Relaxed structures from a DFT study of antisite disorder in Al2Sc (Fd-3m); long-range order parameter 0.76, where 1 is ordered and 0 random

They can include metastable forms, forms that only their symmetry keeps from distorting, and reference structures, such as a clean host or a free molecule. Many lattices were held, and may come from another functional. Learned potentials proposed many of the starting structures, and made any amorphous part.

A periodic cell (136 Al and 68 Sc atoms), relaxed in PBEsol with the lattice free:
204
Lattice="3.8164 -11.3726 7.6036 -11.4194 -7.5815 -3.8164 7.5697 -7.5703 -15.1583" pbc="T T T"
Sc -1.843 -13.258 -17.145
Sc -4.785 -14.248 -16.224
Al -2.684 -16.014 -16.111
Al 0.962 -12.266 -16.118
Sc 0.09 -15.163 -15.185
Sc 3.743 -11.251 -15.165
Sc -1.022 -12.322 -14.273
Al 1 -17.955 -14.246
Al 2.847 -16.074 -14.225
Al 0.908 -10.405 -14.166
Sc -0.909 -19.887 -14.149
Al -2.969 -14.246 -14.115
Sc -1.962 -17.072 -13.25
Sc 1.938 -13.195 -13.28
Al 5.438 -9.422 -13.298
Sc -5.773 -13.29 -13.209
Al 6.619 -14.213 -12.391
Al 4.671 -12.282 -12.373
Al -1.07 -21.821 -12.254
Al -2.875 -19.883 -12.277
Al 2.833 -17.958 -12.327
Al 0.943 -16.079 -12.312
Al -1.01 -14.233 -12.337
Al -2.863 -12.302 -12.262
Al 2.83 -10.384 -12.312
Al 0.923 -8.505 -12.287
Sc 3.746 -15.091 -11.365
Sc 3.682 -7.538 -11.4
Sc -0.007 -18.821 -11.288
Sc 7.453 -11.515 -11.253
Sc -0.072 -11.336 -11.331
Sc -3.91 -15.27 -11.206
Sc 6.544 -8.628 -10.581
Al 4.698 -17.962 -10.451
Al -1.033 -16.098 -10.487
Al 0.932 -14.199 -10.521
Al 8.626 -14.242 -10.496
Al -1.049 -23.605 -10.438
Al 0.942 -21.708 -10.434
Al 2.811 -19.809 -10.418
Al -2.88 -17.995 -10.386
Sc 6.576 -15.99 -10.371
Al -4.741 -12.352 -10.426
Al 2.768 -12.301 -10.426
Al -2.924 -10.394 -10.411
Al -0.995 -8.507 -10.417
Al 4.69 -10.585 -10.306
Sc -2.02 -20.701 -9.477
Sc -5.722 -9.492 -9.486
Sc 1.944 -9.505 -9.461
Al 5.672 -20.851 -9.395
Sc 9.454 -17.145 -9.421
Sc 1.833 -16.983 -9.445
Sc -1.965 -13.335 -9.45
Al 5.524 -13.42 -9.263
Al 0.911 -19.832 -8.563
Al -6.659 -12.341 -8.577
Al -8.532 -10.465 -8.621
Al 2.824 -21.706 -8.506
Al 8.491 -19.876 -8.501
Al 6.593 -17.979 -8.509
Al -0.945 -17.921 -8.533
Al 4.61 -16.177 -8.463
Al -2.877 -16.087 -8.463
Al -4.733 -14.177 -8.491
Al 2.818 -14.235 -8.5
Sc 0.809 -12.455 -8.466
Al -0.985 -10.396 -8.507
Al 6.646 -10.388 -8.481
Al -2.856 -8.526 -8.522
Al 4.705 -8.544 -8.533
Al 2.788 -6.659 -8.505
Al -3.948 -19.07 -7.705
Sc -0.032 -22.627 -7.595
Sc 3.73 -18.964 -7.567
Sc -3.797 -11.351 -7.565
Sc -0.051 -7.564 -7.607
Al -0.191 -15.103 -7.454
Sc 7.479 -15.094 -7.54
Sc 3.8 -11.484 -7.51
Sc -2.92 -21.701 -6.666
Al 6.591 -12.355 -6.678
Al -6.617 -10.439 -6.724
Al 2.823 -8.553 -6.653
Al -4.773 -8.538 -6.691
Al -2.84 -6.609 -6.688
Al -0.92 -19.855 -6.601
Al 6.545 -19.841 -6.629
Al 0.936 -18.039 -6.612
Al 8.391 -17.9 -6.626
Al 2.807 -16.163 -6.603
Al 4.676 -14.276 -6.589
Al -2.889 -14.163 -6.565
Al 0.927 -10.431 -6.607
Al 4.711 -6.619 -6.641
Al -4.757 -16.02 -6.517
Al -1.039 -12.203 -6.488
Al -9.281 -9.561 -5.941
Sc -1.931 -17.03 -5.768
Sc 5.565 -17.064 -5.651
Sc -5.736 -13.25 -5.702
Al 5.792 -9.686 -5.725
Sc 1.916 -5.718 -5.689
Sc 1.892 -20.828 -5.636
Sc 1.842 -13.36 -5.631
Sc -1.995 -9.389 -5.576
Al 0.874 -16.159 -4.776
Al 6.559 -14.262 -4.768
Al 4.622 -12.417 -4.759
Al 2.798 -10.5 -4.752
Al -4.789 -10.428 -4.803
Al -6.63 -8.501 -4.786
Al 0.932 -8.506 -4.768
Al -0.928 -6.618 -4.796
Al -2.826 -4.718 -4.793
Al -0.988 -21.799 -4.7
Al -2.845 -19.856 -4.665
Al 2.809 -18.031 -4.717
Al -4.783 -17.946 -4.653
Al 8.494 -16.081 -4.741
Al -0.993 -14.197 -4.681
Al -2.893 -12.26 -4.722
Sc -7.547 -11.219 -3.853
Sc -11.226 -7.821 -3.933
Sc 3.914 -7.716 -3.93
Sc 0 -3.753 -3.859
Sc 0.013 -18.901 -3.792
Al 3.669 -15.183 -3.84
Al -3.788 -7.482 -3.795
Sc -3.721 -15.099 -3.736
Sc -0.007 -11.361 -3.635
Al 4.913 -10.494 -2.995
Al -0.931 -16.158 -2.861
Al 0.979 -14.277 -2.872
Al -6.537 -14.225 -2.918
Al -4.798 -12.226 -2.858
Al 0.926 -6.553 -2.861
Al 2.925 -4.819 -2.93
Al -4.72 -4.723 -2.858
Al -4.75 -19.911 -2.831
Al -2.844 -18.021 -2.823
Al 4.749 -18.021 -2.797
Al 6.611 -16.107 -2.786
Al 2.793 -12.286 -2.773
Al -2.865 -10.382 -2.846
Al -8.436 -8.522 -2.797
Al -0.92 -8.522 -2.838
Al -6.604 -6.603 -2.846
Al 2.006 -9.442 -2.26
Sc 5.616 -13.267 -1.992
Sc -5.584 -9.392 -1.997
Sc -1.935 -5.686 -1.963
Sc 1.939 -17.013 -1.939
Al -1.892 -13.309 -1.896
Sc -5.666 -17.079 -1.84
Al -0.938 -18.021 -0.951
Al -4.671 -14.198 -0.974
Al -6.604 -12.331 -0.985
Al -8.475 -10.388 -0.954
Sc 4.488 -8.677 -0.991
Sc 1.009 -4.492 -1.003
Al -2.835 -16.158 -0.907
Al 4.741 -16.148 -0.902
Al 2.845 -14.227 -0.928
Al 0.784 -12.553 -0.934
Al -1.078 -10.499 -0.91
Al -2.813 -8.504 -0.932
Al -4.721 -6.594 -0.95
Al 2.849 -6.486 -0.874
Al -1.095 -2.811 -0.851
Sc -3.763 -11.383 -0.076
Sc 0.051 -7.53 -0.127
Sc -3.789 -19.016 0.041
Sc -0.023 -15.225 -0.022
Sc 7.56 -15.174 0.008
Sc -7.54 -15.13 0
Sc 3.91 -11.551 -0.023
Sc 1.211 -10.329 0.497
Al -6.687 -18.009 0.896
Al -4.685 -16.131 0.932
Al 2.855 -16.11 0.935
Al -2.774 -14.187 0.938
Al -2.861 -6.587 0.926
Al -0.92 -4.783 0.947
Al 4.762 -14.239 0.96
Al -0.853 -12.223 1.106
Al 0.921 -2.832 1.125
Al 2.901 -8.301 1.219
Sc -1.837 -17.098 1.942
Sc 1.912 -13.283 1.914
Sc -5.54 -13.215 1.899
Sc -1.928 -9.495 1.874
Sc 1.902 -5.587 1.945
Sc -6.62 -16.106 2.843
Al -0.918 -14.244 2.823
Al -2.862 -12.318 2.828
Al 2.823 -10.487 2.796
Al 0.879 -8.657 2.794
Al -4.679 -18.017 2.857
Al 4.777 -12.326 2.866
Sc -3.699 -15.084 3.882
Sc -0.097 -11.449 3.882
Al 0.975 -14.226 4.731
Al 2.8 -12.324 4.737

A periodic cell (136 Al and 68 Sc atoms), relaxed in PBEsol with the lattice free:
204
Lattice="7.6177 -11.4283 3.8089 -15.1911 -3.7875 3.7862 0.0024 -7.5885 -15.149" pbc="T T T"
Sc -1.86 -9.477 -13.261
Al -2.814 -12.305 -12.286
Al -4.691 -10.419 -12.289
Al 0.974 -8.526 -12.287
Al -0.906 -6.621 -12.263
Sc -0.007 -11.268 -11.369
Sc -3.732 -7.536 -11.353
Al 3.999 -15.356 -11.283
Sc -7.531 -11.371 -11.294
Sc -3.72 -15.044 -11.248
Al 0.753 -13.88 -10.581
Al 4.927 -18.152 -10.37
Al -0.905 -16.01 -10.406
Al -6.618 -14.217 -10.412
Al -12.34 -12.288 -10.386
Al -4.712 -12.301 -10.364
Al -10.435 -10.462 -10.406
Al -2.808 -10.422 -10.373
Al -0.936 -8.534 -10.415
Al 2.869 -12.315 -10.34
Al 2.299 -17.37 -9.704
Sc -5.715 -17.066 -9.408
Sc -9.477 -13.275 -9.428
Sc -1.853 -13.233 -9.36
Sc -5.63 -9.473 -9.408
Sc 1.845 -9.391 -9.382
Sc -1.821 -5.778 -9.374
Sc 2.53 -14.656 -8.71
Al -6.611 -19.931 -8.523
Al -8.567 -18.041 -8.473
Al -10.426 -16.084 -8.517
Al -2.847 -16.099 -8.494
Al -12.343 -14.229 -8.49
Al -4.74 -14.201 -8.47
Al -6.641 -12.328 -8.493
Al 0.996 -12.278 -8.51
Al -8.523 -10.401 -8.536
Al -0.904 -10.432 -8.509
Al -10.444 -8.518 -8.542
Al -2.836 -8.538 -8.526
Al -4.659 -6.643 -8.483
Al 1.1 -19.933 -8.439
Al -0.579 -17.696 -8.414
Al 4.836 -16.206 -8.435
Sc -7.617 -15.193 -7.576
Sc 3.765 -11.41 -7.605
Al 0 -7.542 -7.623
Sc -7.568 -22.786 -7.546
Sc -3.849 -18.974 -7.516
Sc -11.422 -11.396 -7.537
Sc -3.736 -11.33 -7.536
Sc -7.539 -7.484 -7.476
Al -0.106 -15.094 -7.269
Sc -0.958 -19.852 -6.732
Al 4.633 -14.22 -6.732
Al -12.299 -8.576 -6.69
Al -8.443 -19.98 -6.561
Al -6.65 -18.045 -6.601
Al -4.757 -16.121 -6.587
Al -10.454 -14.211 -6.638
Al -2.891 -14.223 -6.582
Al -8.565 -12.307 -6.644
Al -0.994 -12.283 -6.573
Al 1.015 -10.516 -6.588
Al -14.191 -10.409 -6.644
Al -6.646 -10.434 -6.633
Al -4.715 -8.58 -6.644
Al 2.88 -8.577 -6.615
Al -2.851 -6.639 -6.608
Al -1.003 -4.753 -6.635
Al 1.036 -18.093 -6.383
Al 2.945 -16.193 -6.438
Sc -5.682 -20.884 -5.655
Sc -9.546 -17.2 -5.748
Sc 1.76 -13.402 -5.682
Sc -5.737 -13.309 -5.682
Sc -9.492 -9.453 -5.696
Al -5.656 -5.682 -5.711
Sc -1.843 -16.999 -5.625
Al -2.014 -9.642 -5.559
Al -6.704 -16.149 -4.77
Al 6.58 -14.357 -4.791
Al -8.589 -14.258 -4.771
Al 4.698 -12.443 -4.807
Al -4.822 -10.487 -4.751
Al -12.29 -10.411 -4.765
Al -14.254 -8.53 -4.764
Al 0.985 -8.521 -4.764
Al -8.592 -6.64 -4.758
Al -4.737 -18.057 -4.731
Al -2.95 -12.372 -4.747
Al -10.444 -12.337 -4.742
Al 2.858 -10.477 -4.743
Al -6.672 -8.55 -4.746
Al -0.954 -6.573 -4.737
Al -2.84 -4.686 -4.73
Al -0.994 -14.229 -4.645
Al 1.01 -16.121 -4.529
Sc -11.486 -7.589 -3.852
Sc -3.865 -7.527 -3.942
Sc -0.076 -11.452 -3.779
Sc -7.654 -11.42 -3.795
Sc -0.027 -3.813 -3.806
Sc -7.501 -18.962 -3.702
Sc -3.892 -15.278 -3.728
Sc 3.78 -15.251 -3.668
Al 2.824 -12.484 -2.988
Al -2.823 -18.074 -2.856
Al -8.605 -16.2 -2.93
Al -6.735 -14.245 -2.915
Al -4.847 -12.41 -2.91
Sc -1.009 -8.562 -2.903
Al -8.567 -8.544 -2.884
Al -1.027 -16.156 -2.819
Al -10.433 -10.461 -2.816
Al -2.903 -10.545 -2.846
Sc 4.807 -10.521 -2.825
Al -6.627 -6.671 -2.849
Al 0.965 -6.615 -2.841
Al -4.674 -4.718 -2.813
Al -2.817 -2.828 -2.815
Al 0.798 -14.171 -2.605
Al -2.267 -13.394 -2.166
Sc -9.456 -5.669 -2.079
Sc -13.366 -9.577 -2.033
Sc -5.697 -9.508 -2.004
Al -5.614 -17.246 -1.923
Sc -9.439 -13.378 -1.925
Sc 5.79 -13.341 -1.898
Sc 1.959 -9.378 -1.874
Sc -1.916 -5.636 -1.905
Al -2.946 -16.211 -0.96
Al -4.887 -14.388 -1.007
Al -6.681 -12.374 -0.999
Al 1.33 -12.033 -0.958
Al -10.462 -8.576 -1.001
Al -12.41 -6.739 -1.009
Al -4.73 -6.61 -0.969
Al 2.916 -14.199 -0.902
Al -8.487 -10.399 -0.933
Al -0.788 -10.391 -0.915
Sc -2.889 -8.641 -0.895
Al 2.842 -6.603 -0.89
Al -6.55 -4.769 -0.885
Al 0.971 -4.726 -0.917
Al -0.918 -2.85 -0.925
Al -7.703 -15.419 -0.223
Sc -3.818 -11.648 -0.173
Sc -11.389 -11.382 -0.035
Sc -7.565 -7.583 -0.021
Sc -3.742 -3.763 0.011
Sc 0.053 -7.507 0.067
Al 0.353 -15.472 0.205
Sc 3.947 -11.324 0.176
Sc -0.923 -12.844 0.359
Al -4.852 -16.285 0.904
Al -12.35 -8.567 0.946
Sc -10.446 -6.604 0.881
Al -6.696 -18.184 1.002
Al 6.735 -12.442 1.003
Al -8.589 -12.255 1
Sc -6.47 -10.54 1.022
Al 2.822 -8.523 0.981
Al -2.842 -6.574 0.952
Al -8.44 -4.735 1.013
Al -0.915 -4.69 0.982
Al -6.6 -2.795 0.95
Al 0.984 -2.835 0.962
Al -3.195 -14.307 1.077
Al 0.957 -10.535 1.111
Al -4.768 -8.374 1.083
Sc -6.032 -13.633 1.705
Sc 2.032 -13.321 1.89
Sc -1.739 -9.453 1.927
Sc -13.324 -5.704 1.937
Al 5.737 -9.56 2.031
Sc -9.469 -9.493 1.954
Sc 1.993 -5.719 1.974
Sc -5.646 -5.616 1.988
Al -2.727 -12.172 2.583
Sc -0.962 -14.254 2.796
Al 2.983 -10.483 2.837
Al -0.947 -6.628 2.774
Al -6.67 -16.281 2.893
Al 4.829 -12.404 2.886
Al -10.503 -12.324 2.864
Al -6.653 -8.531 2.883
Al -8.529 -6.635 2.878
Al -10.466 -4.783 2.901
Al -8.607 -14.292 2.986
Al -4.516 -10.18 2.978
Al 1.068 -8.486 2.968
Sc -3.917 -15.304 3.762
Sc -11.384 -7.589 3.846
Sc -7.748 -11.482 3.908
Sc 0.266 -11.314 3.934
Sc -4.741 -12.397 4.518
Al -6.641 -14.332 4.73
Al -10.45 -10.4 4.725
Al 2.978 -12.404 4.776
Al -8.528 -8.535 4.8
Sc -2.583 -10.605 4.904
Sc -1.843 -13.507 5.733
Al -4.739 -14.258 6.649

A periodic cell (136 Al and 68 Sc atoms), relaxed in PBEsol with the lattice free:
204
Lattice="0.0262 15.1909 -0.0043 3.7734 -3.7868 -15.1574 -15.2045 -3.8229 -3.8082" pbc="T T T"
Sc -11.392 -0.045 -18.877
Al -10.486 -2.897 -18.035
Al -8.555 -1.003 -17.957
Al -10.506 4.761 -17.976
Al -8.562 6.621 -17.975
Sc -9.561 -5.751 -17.118
Al -9.523 1.985 -17.118
Sc -5.736 -1.813 -16.974
Sc -5.676 5.635 -17.016
Al -6.681 -4.766 -16.112
Al -8.602 -2.941 -16.141
Al -0.99 -2.843 -16.077
Al -10.495 -1.072 -16.101
Al -2.878 -0.991 -16.05
Al -4.749 0.919 -16.105
Al -6.533 2.889 -16.099
Al -8.498 4.717 -16.096
Al -0.956 4.786 -16.119
Al -10.433 6.605 -16.075
Al -2.873 6.644 -16.138
Al -4.744 8.568 -16.11
Sc -0.055 0.012 -15.253
Sc -3.731 3.701 -15.271
Sc -11.428 -3.785 -15.218
Sc -11.25 3.744 -15.205
Sc -7.572 7.535 -15.191
Sc -0.02 7.648 -15.177
Al 3.639 11.325 -15.163
Sc -3.854 -3.783 -15.117
Al -7.488 -0.034 -15.105
Al 2.81 -0.904 -14.268
Al -8.498 2.786 -14.255
Al -4.732 6.611 -14.255
Al -10.522 8.66 -14.338
Al -8.533 -4.797 -14.194
Al -6.66 -2.873 -14.201
Sc 0.959 -2.899 -14.176
Al -12.341 -1.004 -14.227
Al -4.744 -0.987 -14.167
Al -10.463 0.914 -14.238
Al -2.87 0.903 -14.178
Al -0.969 2.81 -14.211
Al -6.574 4.704 -14.213
Sc 0.943 4.745 -14.195
Al -12.297 6.604 -14.21
Al 2.832 6.711 -14.208
Al -2.867 8.533 -14.214
Al -0.99 10.393 -14.215
Al -9.421 5.635 -13.513
Sc -9.45 -1.869 -13.36
Sc -5.755 1.838 -13.342
Sc -1.946 5.657 -13.277
Sc -5.677 9.467 -13.263
Sc -1.921 -1.918 -13.162
Sc 1.856 1.911 -13.234
Sc 1.917 9.513 -13.177
Al -12.346 -2.91 -12.372
Al -10.503 2.761 -12.378
Al -2.929 2.81 -12.427
Sc -8.682 8.261 -12.376
Al -0.975 8.473 -12.36
Al -10.449 -4.77 -12.311
Al -4.769 -2.854 -12.299
Al 2.884 -2.787 -12.312
Al -6.645 -0.979 -12.279
Al 0.949 -0.886 -12.34
Al -8.548 0.923 -12.336
Al -0.977 0.926 -12.344
Al -12.523 4.64 -12.35
Al 2.913 4.742 -12.308
Al -4.734 4.757 -12.335
Al -6.498 6.675 -12.299
Al 1.007 6.672 -12.311
Al -2.873 10.436 -12.323
Sc -7.594 3.805 -11.46
Sc -7.623 -3.761 -11.368
Sc -11.326 -0.083 -11.39
Sc -11.558 7.706 -11.441
Al -0.064 11.531 -11.393
Sc -3.825 0.064 -11.31
Sc -0.059 3.66 -11.319
Sc -3.697 7.665 -11.33
Sc -10.355 4.97 -10.731
Al -10.478 -2.863 -10.456
Al -8.578 -0.982 -10.479
Al -6.671 0.948 -10.453
Al -4.891 2.809 -10.533
Al -0.985 6.567 -10.488
Al 1.007 8.391 -10.473
Al -6.605 8.629 -10.486
Al -12.399 -4.712 -10.431
Al -2.9 -2.769 -10.419
Al -1.015 -0.856 -10.394
Al 0.968 0.934 -10.427
Al -12.264 2.876 -10.421
Al -4.709 10.485 -10.401
Sc -2.838 4.552 -10.333
Al -8.289 6.709 -10.18
Al -1.819 9.389 -9.676
Sc -13.345 -1.95 -9.484
Sc 1.78 -1.856 -9.535
Sc -9.395 1.858 -9.471
Sc 1.909 5.619 -9.538
Sc -5.621 5.717 -9.456
Sc -13.309 5.762 -9.541
Sc -9.504 9.511 -9.496
Sc -5.752 -1.849 -9.411
Al -1.862 1.904 -9.344
Sc 0.76 10.465 -8.723
Al -8.55 -2.861 -8.579
Al -10.482 -0.998 -8.582
Al -6.636 2.888 -8.554
Al -8.58 4.701 -8.569
Al -10.443 6.684 -8.557
Al -2.935 -0.937 -8.513
Al -4.859 0.931 -8.479
Al -12.197 0.999 -8.547
Al 1.013 2.851 -8.485
Al -0.87 4.829 -8.467
Al -2.874 6.637 -8.545
Al -4.758 8.55 -8.516
Al -12.356 8.599 -8.528
Al -6.616 10.45 -8.525
Al -1.01 12.522 -8.434
Sc -11.452 -3.717 -7.616
Sc -0.071 0.071 -7.595
Sc -11.335 3.814 -7.626
Sc -0.115 7.644 -7.618
Sc -3.711 11.337 -7.647
Sc -3.855 3.682 -7.545
Sc -7.515 7.611 -7.524
Al -7.404 -0.064 -7.375
Al -14.278 -2.817 -6.678
Al -12.338 -0.965 -6.681
Al -10.473 0.933 -6.651
Al -1.005 2.81 -6.666
Al -8.565 2.886 -6.696
Al -6.638 4.79 -6.705
Al -10.402 8.526 -6.711
Al -8.508 10.475 -6.669
Al 0.949 12.378 -6.656
Al -6.591 -2.896 -6.647
Al -4.73 -1.015 -6.599
Al -2.918 0.919 -6.603
Sc -14.254 4.791 -6.633
Al -4.743 6.645 -6.618
Al -12.32 6.716 -6.642
Al -2.873 8.49 -6.573
Al -0.95 10.487 -6.588
Sc 0.972 4.716 -6.514
Sc -9.399 -1.87 -5.802
Sc -13.419 1.829 -5.822
Sc -1.956 -1.882 -5.688
Sc -5.714 1.962 -5.674
Sc -1.949 5.658 -5.706
Sc -5.632 9.482 -5.696
Sc -9.386 5.657 -5.584
Sc -13.391 9.598 -5.608
Al -12.376 -2.832 -4.757
Al -14.204 -0.948 -4.783
Al -1.019 0.906 -4.756
Sc -8.49 0.984 -4.778
Al -10.497 2.839 -4.753
Al -2.919 2.797 -4.767
Al -4.749 4.716 -4.771
Al -6.633 6.674 -4.788
Al -14.274 6.779 -4.778
Al 0.997 6.763 -4.766
Al -8.496 8.51 -4.77
Al -2.855 10.442 -4.772
Al -6.61 -1.015 -4.686
Al 0.912 -0.918 -4.735
Sc -12.377 4.799 -4.657
Al -1.002 8.545 -4.733
Sc -10.437 10.421 -4.749
Al -4.737 12.311 -4.735
Al -0.184 3.668 -3.935
Sc -11.425 -0.02 -3.825
Sc -3.824 -0.011 -3.783
Sc -3.882 7.487 -3.757
Sc -7.56 11.398 -3.813
Sc -0.046 11.511 -3.789
Al -7.565 3.706 -3.698
Sc -11.408 7.588 -3.673
Al -0.986 -0.944 -2.866
Al -2.833 4.737 -2.87
Al -0.974 6.665 -2.862
Al -6.618 8.54 -2.86
Al -4.752 10.425 -2.879
Al -2.852 12.337 -2.856
Al -8.571 -0.944 -2.835
Al -6.597 0.871 -2.753
Al -4.731 2.822 -2.833
Al -10.393 4.73 -2.808
Al -8.489 6.624 -2.844
Al -10.442 12.336 -2.821
Sc -1.802 1.928 -1.945
Al -5.696 5.639 -1.937
Sc -1.935 9.53 -1.899
Sc -5.7 13.182 -1.894
Al -0.952 4.748 -0.968
Al -2.845 6.62 -0.959
Al -0.97 12.372 -0.957
Al -2.901 14.198 -0.994
